Relaxed point defects in Ga2Se5 (C2/m)

Each is one defect in a periodic cell, named by the atoms that it adds and removes. Nearby atoms may have rearranged, and its site needn't be the most stable one. Unless it was free, the lattice is the bulk crystal's, which may come from another functional.

One interstitial Ag atom (AgGa16Se40, charge +1), loosely relaxed in r2SCAN+rVV10:
57
Lattice="5.3023 -7.5619 -7.4072 -5.3023 -7.5619 7.4072 -12.459 0 0.0406" pbc="T T T"
Se -2.772 -7.537 -6.396
Se -5.283 -9.452 -4.469
Se -5.265 -5.686 -4.459
Ga -7.76 -9.454 -4.38
Se 0.932 -7.582 -4.448
Ga -1.555 -7.549 -4.371
Ga -7.749 -5.683 -4.441
Se -8.117 -11.36 -2.881
Ga -5.629 -11.326 -2.945
Se -1.904 -9.457 -2.869
Ga 0.582 -9.454 -2.887
Ga -5.631 -7.581 -2.942
Se -8.119 -7.549 -2.88
Se -1.858 -5.671 -2.865
Ga 0.61 -5.635 -2.938
Se -8.123 -3.8 -2.9
Ga -5.644 -3.784 -2.945
Se -4.381 -3.978 -0.978
Se -4.526 -11.307 -0.861
Se -4.525 -7.602 -0.86
Se -10.736 -13.225 -0.828
Se -10.752 -9.457 -0.801
Se -10.736 -5.686 -0.828
Se -10.729 -1.895 -0.832
Se -5.877 -13.168 -0.142
Se -5.878 -5.74 -0.142
Se -12.369 -15.066 -0.005
Se -12.362 -3.843 -0.007
Se -12.442 -11.326 0.054
Se -12.447 -7.584 0.058
Se -6.574 -9.454 0.198
Se -6.908 -1.891 0.2
Ag -4.196 -1.89 0.717
Se -1.647 -13.24 0.836
Se -1.646 -5.674 0.835
Se -7.964 -11.335 0.941
Se -1.645 -9.456 0.851
Se -7.965 -7.574 0.94
Se -1.566 -1.893 0.855
Se -8.071 -3.81 1.009
Se -4.353 -11.329 2.932
Se -4.353 -7.582 2.931
Se -10.566 -5.661 2.946
Ga -6.845 -11.345 3.001
Ga -13.06 -9.454 3.004
Se -10.579 -9.454 2.962
Ga -6.845 -7.566 3
Ga -13.05 -5.664 2.965
Ga -6.852 -3.802 3.032
Se -4.367 -3.766 2.959
Se -7.184 -9.455 4.537
Ga -4.698 -9.455 4.483
Ga -10.944 -7.562 4.461
Se -13.423 -7.546 4.508
Se -7.159 -5.678 4.54
Ga -4.691 -5.713 4.469
Se -9.682 -7.367 6.429

One interstitial Ag atom (AgGa16Se40, charge +3), loosely relaxed in r2SCAN+rVV10:
57
Lattice="5.3023 -7.5619 -7.4072 -5.3023 -7.5619 7.4072 -12.459 0 0.0406" pbc="T T T"
Se -2.675 -7.569 -6.444
Ga -7.821 -9.453 -4.372
Se -5.318 -9.453 -4.447
Ga -1.51 -7.561 -4.365
Se 0.972 -7.603 -4.416
Ga -7.748 -5.676 -4.442
Se -5.257 -5.683 -4.442
Se -8.145 -11.366 -2.889
Ga -5.654 -11.341 -2.937
Se -1.903 -9.455 -2.866
Ga -5.655 -7.566 -2.934
Se -8.146 -7.541 -2.887
Se -1.866 -5.675 -2.907
Ga 0.616 -5.627 -2.941
Se -8.117 -3.803 -2.905
Ga -5.633 -3.779 -2.919
Ga 0.598 -9.455 -2.841
Se -4.381 -4.05 -0.942
Se -10.769 -13.285 -0.781
Se -4.564 -11.334 -0.815
Se -4.563 -7.571 -0.814
Se -10.769 -5.627 -0.783
Se -10.736 -1.894 -0.843
Se -10.744 -9.455 -0.746
Se -6.01 -13.13 -0.078
Se -6.013 -5.78 -0.075
Se 0.029 -3.862 -0.124
Se -12.446 -11.302 0.091
Se -12.449 -7.609 0.092
Se -6.828 -1.892 0.078
Se -6.385 -9.456 0.189
Ag -4.252 -1.894 0.692
Se -1.652 -13.243 0.823
Se -1.652 -5.668 0.822
Se -1.653 -1.894 0.84
Se -7.925 -11.316 0.882
Se -1.641 -9.455 0.855
Se -7.923 -7.59 0.884
Se -7.98 -3.775 0.963
Se -4.332 -11.344 2.924
Se -4.332 -7.567 2.926
Ga -6.827 -11.34 2.969
Ga -13.039 -9.454 3.016
Se -10.553 -9.454 2.991
Ga -6.826 -7.572 2.971
Ga -13.05 -5.67 2.964
Se -10.558 -5.662 2.963
Ga -6.811 -3.785 3.041
Se -4.329 -3.747 2.994
Se -7.178 -9.456 4.497
Ga -4.69 -9.457 4.456
Ga -10.936 -7.565 4.486
Se -13.419 -7.543 4.501
Se -7.169 -5.672 4.498
Ga -4.687 -5.722 4.469
Se -9.686 -7.299 6.465
Se -5.276 -7.489 7.285

One interstitial Ag atom (AgGa16Se40, charge -1), relaxed in r2SCAN+rVV10:
57
Lattice="5.3023 -7.5619 -7.4072 -5.3023 -7.5619 7.4072 -12.459 0 0.0406" pbc="T T T"
Se 5.277 -7.548 -7.37
Se -2.631 -6.955 -6.522
Ga -1.501 -7.514 -4.551
Se -5.283 -9.454 -4.531
Se 1.001 -7.564 -4.504
Ga -7.743 -9.453 -4.385
Se -5.27 -5.644 -4.433
Ga -7.732 -5.656 -4.338
Se -1.892 -9.455 -3.093
Ga -5.547 -11.322 -2.953
Ga 0.58 -9.453 -2.987
Ga -5.548 -7.586 -2.953
Ga 0.62 -5.678 -2.955
Se -1.826 -5.671 -2.912
Se -8.051 -11.335 -2.839
Se -8.052 -7.573 -2.838
Se -8.072 -3.784 -2.787
Ga -5.575 -3.805 -2.827
Se -4.338 -11.208 -0.962
Se -4.337 -7.699 -0.963
Se -4.315 -4.073 -0.889
Se -10.812 -13.219 -0.804
Se -10.82 -9.455 -0.849
Se -10.811 -5.691 -0.802
Se -10.833 -1.893 -0.774
Se -6.003 -13.101 -0.031
Se -6.07 -9.454 0.001
Se -0.026 -7.577 0.032
Se -6.008 -5.812 -0.034
Se -0.025 -3.8 0.029
Se -12.48 -11.335 0.077
Ag -5.191 -1.892 0.061
Se -7.674 -1.891 0.545
Se -7.786 -11.211 0.869
Se -7.788 -7.697 0.868
Se -7.934 -4.39 0.886
Se -1.69 -1.893 0.911
Se -1.674 -13.209 0.952
Se -1.656 -9.454 0.977
Se -1.673 -5.701 0.952
Ga -6.802 -3.834 2.855
Se -4.301 -3.782 2.906
Ga -6.795 -11.334 2.98
Se -4.293 -11.325 2.972
Ga -6.796 -7.578 2.98
Se -4.293 -7.588 2.971
Se -10.572 -5.703 2.975
Ga -13.01 -9.453 3.095
Se -10.537 -9.455 3.064
Ga -13.034 -5.691 3.068
Se -7.189 -9.456 4.523
Ga -4.71 -9.455 4.499
Se -7.128 -5.679 4.493
Ga -4.682 -5.672 4.451
Se -13.375 -7.562 4.622
Ga -10.878 -7.542 4.579
Se -9.618 -7.273 6.517

One interstitial Ag atom (AgGa16Se40, atomic moments summing to 0.7 μB), loosely relaxed in r2SCAN+rVV10:
57
Lattice="5.3023 -7.5619 -7.4072 -5.3023 -7.5619 7.4072 -12.459 0 0.0406" pbc="T T T"
Se -2.637 -7.162 -6.506
Se -5.305 -9.453 -4.535
Se 0.988 -7.561 -4.467
Ga -1.505 -7.499 -4.48
Ga -7.785 -9.454 -4.398
Ga -7.758 -5.668 -4.382
Se -5.287 -5.655 -4.442
Ga -5.6 -11.322 -2.969
Se -1.915 -9.455 -3.047
Ga 0.57 -9.454 -2.953
Ga -5.6 -7.587 -2.967
Se -8.096 -11.342 -2.862
Se -8.096 -7.567 -2.863
Se -1.833 -5.671 -2.891
Ga 0.627 -5.651 -2.928
Ga -5.624 -3.792 -2.861
Se -8.113 -3.791 -2.836
Se -4.451 -11.227 -0.924
Se -4.453 -7.682 -0.921
Se -4.333 -4.071 -0.947
Se -10.804 -13.232 -0.776
Se -10.814 -9.455 -0.829
Se -10.804 -5.677 -0.776
Se -10.807 -1.893 -0.773
Se -5.961 -13.111 -0.071
Se -5.965 -5.798 -0.068
Se -0.032 -11.325 0.031
Se -0.035 -7.583 0.031
Se -12.467 -15.081 0.054
Se -6.271 -9.455 0.067
Se -12.465 -3.826 0.051
Se -7.159 -1.892 0.288
Ag -4.516 -1.893 0.52
Se -1.69 -13.212 0.904
Se -7.847 -11.31 0.887
Se -1.678 -9.454 0.924
Se -7.848 -7.602 0.886
Se -1.69 -5.698 0.905
Se -7.941 -4.186 0.903
Se -1.704 -1.893 0.883
Ga -6.807 -3.848 2.927
Se -4.314 -3.787 2.941
Ga -6.801 -11.341 2.982
Se -4.305 -11.324 2.964
Se -10.568 -9.456 3.03
Ga -6.8 -7.569 2.981
Se -4.305 -7.586 2.962
Ga -13.06 -5.678 3.025
Se -10.59 -5.693 2.965
Ga -13.044 -9.454 3.053
Se -7.186 -9.455 4.506
Ga -4.698 -9.453 4.504
Ga -10.924 -7.556 4.544
Se -7.135 -5.678 4.515
Ga -4.675 -5.698 4.478
Se -13.413 -7.556 4.572
Se -9.633 -7.278 6.459

One interstitial Ag atom (AgGa16Se40, charge +2, atomic moments summing to 0.7 μB), loosely relaxed in r2SCAN+rVV10:
57
Lattice="5.3023 -7.5619 -7.4072 -5.3023 -7.5619 7.4072 -12.459 0 0.0406" pbc="T T T"
Se -2.713 -7.558 -6.419
Se -5.316 -9.452 -4.465
Se -5.265 -5.684 -4.453
Ga -7.807 -9.453 -4.373
Ga -1.525 -7.558 -4.362
Se 0.962 -7.594 -4.424
Ga -7.752 -5.675 -4.44
Se -8.133 -11.368 -2.884
Ga -5.646 -11.334 -2.947
Se -1.894 -9.457 -2.862
Ga 0.602 -9.456 -2.854
Ga -5.648 -7.572 -2.944
Se -8.135 -7.539 -2.883
Se -1.868 -5.675 -2.891
Ga 0.608 -5.629 -2.942
Se -8.114 -3.799 -2.898
Ga -5.632 -3.783 -2.928
Se -4.367 -4.027 -0.964
Se -10.759 -13.265 -0.804
Se -4.546 -11.318 -0.844
Se -10.743 -9.456 -0.761
Se -4.547 -7.589 -0.842
Se -10.758 -5.647 -0.806
Se -10.731 -1.895 -0.841
Se -5.933 -13.137 -0.122
Se -5.935 -5.771 -0.119
Se -12.389 -3.861 -0.037
Se -12.453 -11.307 0.075
Se -12.459 -7.603 0.078
Se -6.891 -1.892 0.143
Se -6.483 -9.455 0.179
Ag -4.245 -1.889 0.7
Se -1.656 -13.233 0.832
Se -1.656 -5.679 0.831
Se -7.938 -11.332 0.9
Se -1.643 -9.455 0.862
Se -7.937 -7.576 0.902
Se -1.623 -1.894 0.854
Se -8.016 -3.789 0.988
Se -4.345 -11.335 2.928
Se -4.343 -7.577 2.93
Ga -6.842 -11.345 2.979
Ga -13.041 -9.453 3.015
Se -10.557 -9.454 2.984
Ga -6.838 -7.568 2.979
Ga -13.053 -5.67 2.965
Se -10.565 -5.662 2.951
Ga -6.824 -3.793 3.043
Se -4.338 -3.755 2.983
Se -7.186 -9.456 4.506
Ga -4.697 -9.457 4.47
Ga -10.932 -7.561 4.478
Se -13.414 -7.546 4.509
Se -7.17 -5.675 4.515
Ga -4.694 -5.719 4.467
Se -9.667 -7.317 6.442
Se -17.698 -7.488 7.374
